Relaxed structures from a DFT study of these cases:
- an O vacancy with added H near the interface of SiO2 on the polar faces of GaN
- an O vacancy near the interface of SiO2 on the polar faces of GaN

They can include metastable forms and reference structures, such as a clean host or a free molecule. Learned potentials proposed many of the starting structures, and made any amorphous part.

A periodic cell (Ga79H7N75O72Si33, charge -1), relaxed in r2SCAN:
266
Lattice="11.4786 0 0 -0.4415 11.4701 0 0.483 -0.349 25.1699" pbc="T T T"
N 2.281 8.888 0.429
N 8.448 7.246 0.507
N 4.587 11.153 0.582
N 9.372 4.22 0.686
N 6.242 4.923 0.728
N 3.213 5.774 0.701
N 0.104 6.512 0.71
N 5.403 8.059 0.671
N 1.876 0.497 0.847
N 1.004 3.508 0.838
N 10.7 9.602 0.816
N 7.716 10.394 0.818
N 10.309 1.225 0.892
N 7.193 1.965 0.874
N 4.107 2.766 0.949
Ga 4.062 9.391 1.208
Ga 3.714 0.925 1.336
Ga 8.008 5.471 1.264
Ga 1.868 7.098 1.26
Ga 10.248 7.776 1.253
Ga 7.191 8.592 1.321
Ga 1.015 10.129 1.329
Ga 6.753 0.154 1.368
Ga 8.971 2.47 1.428
Ga 2.759 4.036 1.429
Ga 11.113 4.774 1.363
Ga 4.991 6.245 1.358
Ga 0.556 1.746 1.498
Ga 5.878 3.226 1.512
Ga 9.447 10.927 1.485
N 8.067 5.537 3.245
N 1.899 7.09 3.232
N 10.256 7.821 3.234
N 4.092 9.361 3.2
N 6.759 0.166 3.322
N 3.684 0.935 3.309
N 11.15 4.766 3.314
N 4.99 6.298 3.292
N 7.196 8.579 3.264
N 1.023 10.113 3.277
N 0.588 1.722 3.408
N 8.958 2.481 3.372
N 5.878 3.231 3.419
N 2.772 4.021 3.355
N 9.423 10.889 3.401
Ga 3.218 5.817 3.938
Ga 0.125 6.569 3.902
Ga 8.515 7.305 3.932
Ga 5.417 8.093 3.909
Ga 2.352 8.857 3.926
Ga 4.55 11.125 3.946
Ga 1.92 0.423 3.96
Ga 10.294 1.214 4.018
Ga 7.201 1.943 4.005
Ga 4.094 2.721 3.991
Ga 1.007 3.517 3.995
Ga 9.381 4.279 3.966
Ga 6.321 5.038 3.967
Ga 10.745 9.585 3.952
Ga 7.641 10.361 3.961
N 1.916 0.428 5.901
N 7.203 1.96 5.936
N 4.106 2.737 5.931
N 1.017 3.506 5.918
N 9.393 4.282 5.913
N 6.324 5.042 5.904
N 3.239 5.814 5.874
N 0.144 6.577 5.865
N 8.53 7.321 5.889
N 5.443 8.091 5.867
N 2.363 8.87 5.876
N 10.764 9.606 5.898
N 7.653 10.369 5.903
N 4.566 11.137 5.896
N 10.305 1.209 5.95
Ga 2.78 4.039 6.539
Ga 11.175 4.788 6.524
Ga 1.921 7.087 6.517
Ga 10.294 7.841 6.549
Ga 9.428 10.874 6.543
Ga 6.775 0.171 6.561
Ga 3.673 0.937 6.553
Ga 0.611 1.711 6.567
Ga 8.969 2.484 6.558
Ga 5.886 3.257 6.554
Ga 8.07 5.552 6.577
Ga 5.001 6.311 6.552
Ga 7.205 8.594 6.553
Ga 4.13 9.358 6.554
Ga 1.041 10.131 6.576
N 1.946 7.096 8.445
N 6.804 0.18 8.499
N 3.681 0.948 8.488
N 0.635 1.708 8.505
N 8.975 2.483 8.489
N 5.896 3.267 8.498
N 2.772 4.055 8.462
N 11.188 4.786 8.455
N 8.061 5.551 8.534
N 5.016 6.297 8.495
N 10.298 7.862 8.512
N 7.223 8.601 8.499
N 4.155 9.361 8.495
N 1.057 10.149 8.537
N 9.451 10.875 8.476
Ga 0.191 6.574 9.049
Ga 10.33 1.196 9.096
Ga 7.201 1.972 9.136
Ga 4.093 2.769 9.053
Ga 1.029 3.503 9.148
Ga 9.425 4.277 9.092
Ga 4.586 11.163 9.128
Ga 1.946 0.457 9.246
Ga 6.293 5.031 9.24
Ga 3.248 5.817 9.166
Ga 8.523 7.329 9.159
Ga 5.468 8.065 9.173
Ga 2.388 8.857 9.161
Ga 10.776 9.659 9.188
Ga 7.702 10.381 9.174
N 4.054 2.811 10.936
N 10.319 1.202 10.978
N 9.431 4.271 11.01
N 0.207 6.599 10.957
N 7.194 1.988 11.107
N 1.003 3.516 11.083
N 3.254 5.825 11.082
N 5.511 8.033 11.096
N 2.434 8.856 11.079
N 7.752 10.374 11.097
N 4.61 11.207 11.051
N 8.558 7.307 11.162
N 10.817 9.651 11.208
N 1.988 0.472 11.264
N 6.275 5 11.267
Ga 10.361 7.829 11.444
Ga 9.002 2.481 11.521
Ga 11.198 4.838 11.623
Ga 6.835 0.175 11.742
Ga 3.811 1.067 11.693
Ga 5.771 3.154 11.715
Ga 8.096 5.482 11.748
Ga 4.204 9.38 11.656
Ga 2.767 4.058 11.754
Ga 1.944 7.082 11.806
Ga 7.242 8.614 11.806
Ga 0.571 1.757 11.886
Ga 4.941 6.34 11.942
Ga 1.17 10.098 11.872
Ga 9.47 10.956 11.92
O 4.906 1.986 13.191
H 2.76 3.971 13.277
O 11.071 5.408 13.348
H 1.781 6.987 13.315
O 9.235 2.122 13.397
O 4.611 9.54 13.389
O 6.973 -0.086 13.522
O 8.398 5.176 13.502
O 7.154 8.796 13.627
O 1.368 9.722 13.642
Si 10.62 1.092 13.738
O 4.732 6.4 13.784
Si 6.048 9.919 14.046
H 9.137 2.844 14.057
Si 9.792 5.322 14.289
Si 4.929 2.352 14.792
O 6.101 3.504 14.876
Si 2.227 9.45 14.974
Si 3.898 6.682 15.141
O 3.084 8.077 15.105
O 9.901 3.946 15.173
O 10.799 1.484 15.331
O 3.483 2.908 15.263
O 9.74 6.613 15.286
O 3.13 10.775 15.254
O 2.794 5.479 15.355
O 5.713 10.087 15.637
O 0.938 3.528 15.728
O 5.313 1.14 15.784
Si 2.483 4.002 15.913
Si 10.928 2.985 15.992
O 7.434 5.647 16.009
Si 4.488 11.055 16.075
Si 6.792 4.153 16.193
O 1.214 9.363 16.231
Si 8.58 6.756 16.4
O 4.818 6.698 16.54
O 8.159 8.318 16.595
O 7.858 3.089 16.781
O 10.305 9.878 16.972
O 5.614 4.327 17.293
O 10.362 2.982 17.523
O 2.669 4.005 17.503
Si 8.826 9.487 17.508
Si 0.331 9.552 17.523
O 4.167 10.774 17.624
O 7.839 10.763 17.716
Si 5.282 5.825 17.844
O 9.155 6.312 17.853
Si 8.816 2.984 18.089
O 0.374 8.186 18.423
O 0.877 10.784 18.46
O 6.638 6.268 18.68
O 8.55 1.621 18.893
Si 2.726 4.803 18.887
O 4.079 5.706 18.922
O 9.146 8.989 19.022
Si 4.786 -0.189 19.133
Si 7.888 0.16 19.055
O 8.421 4.203 19.098
O 1.449 5.784 19.07
Si 8.177 5.815 19.05
O 6.317 0.276 19.296
O 3.886 1.142 19.344
Si 0.958 7.233 19.596
Si 1.096 -0.216 20.006
O 2.744 3.619 19.975
O 3.938 10.028 20.094
O 1.538 1.315 20.326
Si 2.996 2.07 20.333
O 2.255 7.945 20.253
Si 9.339 9.946 20.326
O 10.572 10.992 20.318
O 8.033 10.888 20.382
O 8.634 6.465 20.456
O 11.257 6.958 20.697
Si 2.772 9.309 20.957
O 1.518 10.331 21.012
Si 9.786 7.233 21.301
O 9.534 8.828 21.456
O 3.846 2.198 21.704
O 5.321 0.069 22.313
O 3.182 8.921 22.483
Si 4.792 1.498 22.798
O 9.649 6.704 22.849
O 5.725 8.988 23.375
O 6.016 2.267 23.541
O 4.907 4.501 23.486
O 11.068 4.583 23.526
O 2.318 5.093 23.539
O 1.058 7.682 23.531
O 9.768 2.242 23.604
O 8.349 4.41 23.611
O 6.97 6.593 23.648
O 1.119 1.226 23.721
O 7.78 -0.225 23.772
O 4.277 6.939 23.789
Si 2.236 8.725 23.8
O 8.335 8.663 23.794
Ga 5.59 10.729 23.755
O 9.907 10.683 23.79
Ga 0.739 5.917 23.922
Si 8.522 7.079 23.944
O 1.605 10.233 23.866
O 3.696 1.036 23.968
Si 9.782 3.782 24.034
Ga 6.589 4.028 23.953
Ga 10.854 0.919 24.094
Si 3.768 5.417 24.077
Si 5.731 7.594 24.073
Si 8.443 10.198 24.218
Si 2.295 0.304 24.264
H 7.656 1.585 25.017
H 1.492 3.106 24.985
H 11.136 9.369 24.968
H 4.672 2.444 25.105

A periodic cell (Ga79H7N75O72Si33, charge -1), relaxed in r2SCAN:
266
Lattice="11.4786 0 0 -0.4415 11.4701 0 0.483 -0.349 25.1699" pbc="T T T"
N 2.29 8.873 0.425
N 8.454 7.23 0.503
N 4.593 11.139 0.583
N 9.38 4.204 0.68
N 6.249 4.906 0.726
N 3.221 5.757 0.696
N 0.113 6.497 0.705
N 5.408 8.043 0.667
N 1.881 0.48 0.844
N 1.01 3.49 0.834
N 10.706 9.586 0.811
N 7.721 10.382 0.819
N 10.316 1.21 0.888
N 7.199 1.949 0.873
N 4.114 2.748 0.95
Ga 4.069 9.375 1.209
Ga 3.717 0.908 1.34
Ga 8.016 5.454 1.261
Ga 1.877 7.082 1.258
Ga 10.254 7.759 1.25
Ga 7.196 8.577 1.32
Ga 1.021 10.112 1.326
Ga 6.758 0.14 1.373
Ga 8.978 2.453 1.427
Ga 2.765 4.019 1.425
Ga 11.121 4.757 1.358
Ga 4.998 6.229 1.356
Ga 0.562 1.728 1.498
Ga 5.884 3.209 1.512
Ga 9.454 10.911 1.485
N 8.072 5.516 3.239
N 1.906 7.071 3.228
N 10.261 7.8 3.229
N 4.098 9.342 3.199
N 6.764 0.145 3.323
N 3.687 0.913 3.311
N 11.156 4.745 3.308
N 4.997 6.278 3.289
N 7.201 8.56 3.26
N 1.028 10.094 3.272
N 0.593 1.7 3.408
N 8.964 2.458 3.369
N 5.883 3.211 3.417
N 2.777 4 3.35
N 9.428 10.868 3.399
Ga 3.226 5.794 3.933
Ga 0.13 6.547 3.898
Ga 8.519 7.283 3.928
Ga 5.424 8.072 3.909
Ga 2.356 8.839 3.925
Ga 10.751 9.564 3.949
Ga 4.556 11.105 3.949
Ga 1.923 0.4 3.966
Ga 10.299 1.191 4.022
Ga 7.207 1.923 4.006
Ga 4.098 2.701 3.992
Ga 1.012 3.496 3.992
Ga 9.386 4.257 3.962
Ga 6.327 5.017 3.966
Ga 7.647 10.339 3.963
N 1.917 0.401 5.909
N 7.208 1.935 5.933
N 4.107 2.712 5.931
N 1.022 3.481 5.912
N 9.395 4.255 5.905
N 6.329 5.016 5.902
N 3.246 5.786 5.867
N 0.15 6.549 5.859
N 8.532 7.294 5.88
N 5.448 8.068 5.866
N 2.367 8.853 5.874
N 10.769 9.58 5.892
N 7.661 10.342 5.904
N 4.571 11.114 5.897
N 10.31 1.179 5.953
Ga 2.781 4.014 6.541
Ga 11.175 4.757 6.517
Ga 5.007 6.286 6.548
Ga 1.932 7.064 6.5
Ga 10.294 7.815 6.538
Ga 6.784 0.145 6.563
Ga 3.677 0.912 6.553
Ga 0.613 1.69 6.571
Ga 8.974 2.458 6.559
Ga 5.89 3.231 6.552
Ga 8.076 5.526 6.578
Ga 7.213 8.567 6.557
Ga 4.135 9.334 6.553
Ga 1.036 10.103 6.588
Ga 9.436 10.842 6.554
N 11.183 4.751 8.444
N 1.967 7.075 8.422
N 6.811 0.15 8.499
N 3.681 0.92 8.489
N 0.638 1.692 8.508
N 8.981 2.449 8.483
N 5.896 3.235 8.494
N 2.769 4.029 8.466
N 8.064 5.52 8.53
N 5.021 6.272 8.489
N 10.297 7.823 8.486
N 7.234 8.568 8.501
N 4.161 9.336 8.495
N 9.463 10.828 8.486
N 1.043 10.116 8.562
Ga 0.199 6.55 8.997
Ga 10.332 1.157 9.104
Ga 7.212 1.945 9.138
Ga 4.094 2.743 9.052
Ga 9.421 4.239 9.101
Ga 2.396 8.828 9.146
Ga 4.594 11.139 9.124
Ga 1.939 0.44 9.233
Ga 1.02 3.487 9.162
Ga 6.297 5 9.229
Ga 3.254 5.791 9.158
Ga 8.541 7.295 9.176
Ga 5.48 8.037 9.167
Ga 10.757 9.582 9.229
Ga 7.711 10.35 9.182
N 4.045 2.781 10.937
N 0.269 6.561 10.867
N 10.334 1.147 10.968
N 9.419 4.239 11.019
N 4.614 11.18 11.049
N 7.193 1.96 11.092
N 0.986 3.513 11.115
N 3.272 5.8 11.079
N 5.516 8.013 11.093
N 2.444 8.837 11.089
N 7.76 10.343 11.105
N 6.258 4.966 11.248
N 8.564 7.262 11.157
N 1.983 0.45 11.271
N 10.807 9.524 11.274
Ga 9.009 2.434 11.596
Ga 11.168 4.86 11.579
Ga 10.389 7.633 11.627
Ga 4.225 9.359 11.646
Ga 6.854 0.156 11.731
Ga 3.817 1.039 11.684
Ga 5.778 3.121 11.705
Ga 8.072 5.442 11.748
Ga 1.141 10.076 11.719
Ga 2.767 4.033 11.757
Ga 1.95 7.038 11.761
Ga 7.266 8.58 11.795
Ga 0.532 1.739 11.925
Ga 4.957 6.315 11.93
Ga 9.48 10.93 11.978
O 10.712 5.973 13.085
O 4.918 1.985 13.194
H 2.778 3.973 13.284
H 1.751 7.005 13.279
O 9.198 2.182 13.385
O 4.512 9.508 13.415
O 6.9 -0.14 13.508
O 8.237 5.248 13.537
O 7.074 8.739 13.614
O 1.308 9.736 13.742
Si 10.473 1.242 13.756
O 4.735 6.422 13.777
Si 5.987 9.871 14.03
H 0.419 9.871 14.108
Si 9.647 5.531 14.238
Si 4.965 2.365 14.788
O 6.083 3.557 14.874
O 10.137 4.255 15.088
Si 3.934 6.65 15.15
Si 2.319 9.435 15.115
O 9.594 6.826 15.236
O 3.071 8.041 15.154
O 10.752 1.609 15.341
O 3.52 2.88 15.299
O 3.155 10.786 15.312
O 2.836 5.456 15.357
O 5.7 10.048 15.633
O 1.005 3.512 15.714
O 5.379 1.149 15.773
Si 10.933 3.129 15.92
Si 2.525 3.982 15.933
O 7.388 5.729 16.027
Si 4.554 11.083 16.1
Si 6.798 4.208 16.172
O 1.181 9.405 16.242
Si 8.496 6.874 16.408
O 4.828 6.713 16.551
O 7.908 3.179 16.725
O 8.052 8.422 16.658
O 10.283 9.886 16.951
O 5.641 4.35 17.31
O 10.381 3.151 17.465
O 2.695 4.024 17.525
Si 8.794 9.567 17.531
Si 0.29 9.573 17.555
O 4.238 10.815 17.648
O 7.841 10.864 17.733
O 9.134 6.417 17.832
Si 5.298 5.844 17.86
Si 8.852 3.085 18.043
O 0.367 8.193 18.412
O 0.844 10.803 18.479
O 6.636 6.324 18.696
O 8.593 1.721 18.86
Si 2.741 4.83 18.903
O 4.09 5.738 18.933
Si 8.185 5.888 19.039
O 9.158 9.089 19.04
Si 7.918 0.273 19.07
O 8.435 4.282 19.069
O 1.463 5.813 19.09
Si 4.829 -0.136 19.16
O 6.344 0.381 19.328
O 3.889 1.17 19.345
Si 0.969 7.265 19.603
Si 1.112 -0.173 20.03
O 2.768 3.656 20.002
O 3.985 10.063 20.101
O 2.267 8.006 20.22
O 1.547 1.362 20.323
Si 3.011 2.103 20.344
O 8.647 6.532 20.443
Si 9.346 10.021 20.361
O 8.065 11 20.396
O 10.6 11.038 20.384
O 11.269 7.02 20.706
Si 2.807 9.347 20.956
O 1.571 10.39 21.015
Si 9.791 7.285 21.307
O 9.522 8.877 21.471
O 3.865 2.205 21.711
O 5.33 0.064 22.317
O 3.198 8.922 22.474
Si 4.802 1.493 22.806
O 9.656 6.721 22.84
O 5.725 8.976 23.372
O 6.027 2.257 23.55
O 4.919 4.494 23.478
O 11.069 4.582 23.516
O 2.327 5.072 23.534
O 1.082 7.664 23.517
O 9.78 2.233 23.594
O 8.359 4.406 23.606
O 6.973 6.581 23.642
O 1.124 1.207 23.712
O 7.784 -0.237 23.77
O 4.278 6.929 23.784
Si 2.254 8.712 23.795
O 8.328 8.652 23.801
Ga 5.594 10.717 23.76
O 9.909 10.671 23.788
Ga 0.752 5.903 23.921
Si 8.525 7.068 23.942
O 1.615 10.216 23.861
O 3.699 1.026 23.965
Si 9.79 3.772 24.028
Ga 6.599 4.021 23.955
Ga 10.859 0.906 24.093
Si 3.776 5.403 24.073
Si 5.734 7.582 24.07
Si 8.446 10.187 24.222
Si 2.301 0.289 24.262
H 7.659 1.568 25.017
H 1.499 3.085 24.981
H 11.14 9.354 24.964
H 4.68 2.424 25.106

A periodic cell (Ga79H7N75O72Si33, charge -1), relaxed in r2SCAN:
266
Lattice="11.4786 0 0 -0.4415 11.4701 0 0.483 -0.349 25.1699" pbc="T T T"
N 2.284 8.882 0.424
N 8.452 7.242 0.497
N 4.589 11.15 0.579
N 9.377 4.217 0.681
N 6.246 4.919 0.725
N 3.217 5.769 0.699
N 0.109 6.508 0.708
N 5.406 8.054 0.667
N 1.881 0.494 0.842
N 1.008 3.504 0.835
N 10.704 9.599 0.81
N 7.719 10.39 0.812
N 10.312 1.222 0.888
N 7.197 1.961 0.87
N 4.111 2.761 0.948
Ga 4.065 9.387 1.207
Ga 3.717 0.921 1.339
Ga 8.013 5.468 1.261
Ga 1.873 7.093 1.26
Ga 10.252 7.772 1.25
Ga 7.194 8.587 1.318
Ga 1.019 10.125 1.326
Ga 6.756 0.15 1.368
Ga 8.974 2.466 1.427
Ga 2.763 4.031 1.429
Ga 11.118 4.769 1.362
Ga 4.994 6.24 1.357
Ga 0.56 1.741 1.496
Ga 5.882 3.221 1.51
Ga 9.45 10.922 1.482
N 8.07 5.531 3.241
N 1.903 7.083 3.23
N 10.259 7.814 3.229
N 4.095 9.354 3.197
N 6.762 0.159 3.319
N 3.688 0.928 3.308
N 11.154 4.759 3.311
N 4.993 6.29 3.29
N 7.199 8.572 3.26
N 1.027 10.106 3.272
N 0.591 1.715 3.405
N 8.961 2.474 3.368
N 5.882 3.225 3.416
N 2.776 4.014 3.354
N 9.426 10.881 3.397
Ga 3.222 5.809 3.939
Ga 0.128 6.561 3.902
Ga 8.519 7.297 3.931
Ga 5.42 8.085 3.908
Ga 2.355 8.849 3.925
Ga 10.748 9.577 3.95
Ga 4.554 11.118 3.947
Ga 1.924 0.416 3.959
Ga 10.297 1.207 4.016
Ga 7.205 1.937 4.005
Ga 4.099 2.715 3.993
Ga 1.01 3.51 3.995
Ga 9.385 4.272 3.966
Ga 6.325 5.031 3.968
Ga 7.643 10.354 3.96
N 1.92 0.419 5.899
N 10.309 1.199 5.946
N 7.207 1.951 5.933
N 4.111 2.727 5.931
N 1.021 3.497 5.917
N 9.396 4.272 5.91
N 6.327 5.031 5.904
N 3.241 5.804 5.875
N 0.147 6.565 5.863
N 8.533 7.31 5.886
N 5.445 8.08 5.865
N 2.367 8.859 5.874
N 10.766 9.595 5.894
N 7.655 10.359 5.9
N 4.57 11.127 5.895
Ga 2.784 4.028 6.541
Ga 11.177 4.777 6.527
Ga 1.922 7.075 6.519
Ga 10.297 7.829 6.548
Ga 9.43 10.864 6.541
Ga 6.779 0.164 6.563
Ga 3.678 0.927 6.553
Ga 0.614 1.701 6.566
Ga 8.973 2.474 6.558
Ga 5.892 3.247 6.56
Ga 8.073 5.54 6.579
Ga 5.004 6.3 6.554
Ga 7.207 8.583 6.55
Ga 4.133 9.348 6.554
Ga 1.044 10.12 6.573
N 1.946 7.081 8.447
N 6.808 0.172 8.501
N 3.688 0.937 8.487
N 0.639 1.696 8.501
N 8.98 2.47 8.484
N 5.904 3.253 8.503
N 2.777 4.041 8.463
N 11.189 4.771 8.456
N 8.064 5.536 8.532
N 5.018 6.284 8.496
N 10.3 7.846 8.51
N 7.223 8.586 8.494
N 4.157 9.349 8.494
N 1.06 10.137 8.532
N 9.452 10.863 8.472
Ga 10.332 1.187 9.098
Ga 4.101 2.757 9.056
Ga 1.031 3.49 9.148
Ga 9.425 4.258 9.104
Ga 0.19 6.555 9.056
Ga 4.592 11.151 9.13
Ga 1.95 0.445 9.238
Ga 7.217 1.963 9.153
Ga 6.298 5.018 9.245
Ga 3.249 5.803 9.168
Ga 8.523 7.314 9.157
Ga 5.469 8.052 9.172
Ga 2.389 8.843 9.159
Ga 10.778 9.645 9.178
Ga 7.701 10.367 9.166
N 4.063 2.799 10.94
N 10.331 1.185 10.972
N 9.428 4.257 11.011
N 0.202 6.576 10.967
N 7.207 1.976 11.118
N 1.008 3.501 11.082
N 3.252 5.811 11.085
N 5.508 8.02 11.096
N 2.432 8.839 11.077
N 7.744 10.353 11.089
N 4.616 11.19 11.054
N 8.555 7.295 11.156
N 10.821 9.631 11.194
N 2.002 0.455 11.253
N 6.276 4.991 11.274
Ga 10.358 7.812 11.436
Ga 9.014 2.476 11.622
Ga 11.188 4.809 11.634
Ga 6.843 0.168 11.743
Ga 3.821 1.054 11.687
Ga 5.785 3.141 11.72
Ga 4.201 9.365 11.657
Ga 2.769 4.042 11.755
Ga 8.103 5.465 11.756
Ga 1.938 7.065 11.806
Ga 7.24 8.596 11.803
Ga 0.592 1.736 11.871
Ga 4.938 6.327 11.942
Ga 1.168 10.086 11.859
Ga 9.462 10.929 11.881
O 4.919 1.988 13.198
H 2.758 3.95 13.28
H 1.773 6.983 13.316
O 9.322 2.226 13.419
O 11.086 5.332 13.373
O 4.588 9.504 13.4
O 6.952 -0.117 13.521
O 8.398 5.217 13.515
Si 10.508 1.138 13.612
O 7.136 8.768 13.626
O 1.366 9.729 13.634
O 4.692 6.399 13.783
Si 6.03 9.889 14.043
Si 9.791 5.319 14.297
Si 4.957 2.353 14.796
O 6.113 3.516 14.886
Si 2.223 9.465 14.964
Si 3.864 6.679 15.139
O 3.036 8.07 15.133
O 9.737 6.669 15.241
O 3.136 10.782 15.247
O 3.506 2.9 15.28
O 10.723 1.472 15.424
O 9.938 4.084 15.352
O 2.765 5.464 15.366
O 5.707 10.067 15.639
O 5.337 1.137 15.785
O 0.96 3.428 15.768
Si 2.499 3.981 15.925
H 10.799 0.706 16.021
O 7.44 5.683 16.01
Si 10.912 3.09 16.09
Si 4.496 11.056 16.07
Si 6.813 4.179 16.188
O 1.186 9.44 16.217
Si 8.597 6.796 16.372
O 4.794 6.705 16.532
O 8.204 8.372 16.585
O 7.871 3.121 16.812
O 10.304 10.036 16.978
O 5.631 4.351 17.291
O 2.671 4.003 17.517
Si 8.831 9.548 17.506
Si 0.332 9.61 17.525
O 10.366 2.941 17.611
O 4.163 10.789 17.62
O 7.835 10.817 17.723
Si 5.281 5.846 17.833
O 9.156 6.349 17.836
Si 8.791 3.014 18.139
O 0.352 8.227 18.393
O 0.879 10.831 18.475
O 6.633 6.312 18.665
O 8.512 1.656 18.945
Si 2.726 4.827 18.887
O 4.081 5.723 18.918
O 1.446 5.816 19.033
Si 8.171 5.867 19.035
O 9.18 9.044 19.007
Si 4.763 -0.163 19.126
Si 7.864 0.186 19.08
O 8.424 4.255 19.121
O 6.295 0.29 19.311
O 3.869 1.177 19.322
Si 0.944 7.262 19.563
Si 1.093 -0.179 20.028
O 2.735 3.655 19.991
O 3.907 10.063 20.091
O 2.236 7.979 20.217
O 1.544 1.346 20.349
Si 3.002 2.104 20.337
Si 9.346 9.984 20.33
O 10.56 11.052 20.32
O 8.619 6.53 20.436
O 8.02 10.897 20.39
O 11.247 6.978 20.662
Si 2.753 9.327 20.953
O 1.492 10.344 21.026
Si 9.785 7.263 21.29
O 9.557 8.861 21.45
O 3.874 2.215 21.692
O 5.32 0.069 22.316
O 3.174 8.911 22.466
Si 4.801 1.503 22.797
O 9.647 6.715 22.828
O 5.718 8.986 23.372
O 6.029 2.266 23.538
O 4.911 4.497 23.484
O 11.066 4.591 23.518
O 2.321 5.088 23.535
O 1.06 7.679 23.526
O 9.775 2.244 23.595
O 8.354 4.414 23.607
O 6.97 6.592 23.64
O 1.12 1.219 23.713
O 7.781 -0.229 23.765
O 4.277 6.936 23.784
Si 2.241 8.72 23.797
O 8.334 8.662 23.783
Ga 5.59 10.727 23.757
O 9.908 10.682 23.783
Ga 0.745 5.914 23.925
Si 8.523 7.077 23.934
O 1.62 10.232 23.861
O 3.693 1.05 23.957
Si 9.786 3.783 24.03
Ga 6.594 4.029 23.954
Ga 10.855 0.917 24.094
Si 3.772 5.412 24.075
Si 5.731 7.591 24.069
Si 8.444 10.196 24.214
Si 2.3 0.304 24.26
H 7.657 1.581 25.014
H 1.497 3.102 24.982
H 11.137 9.365 24.964
H 4.672 2.439 25.104
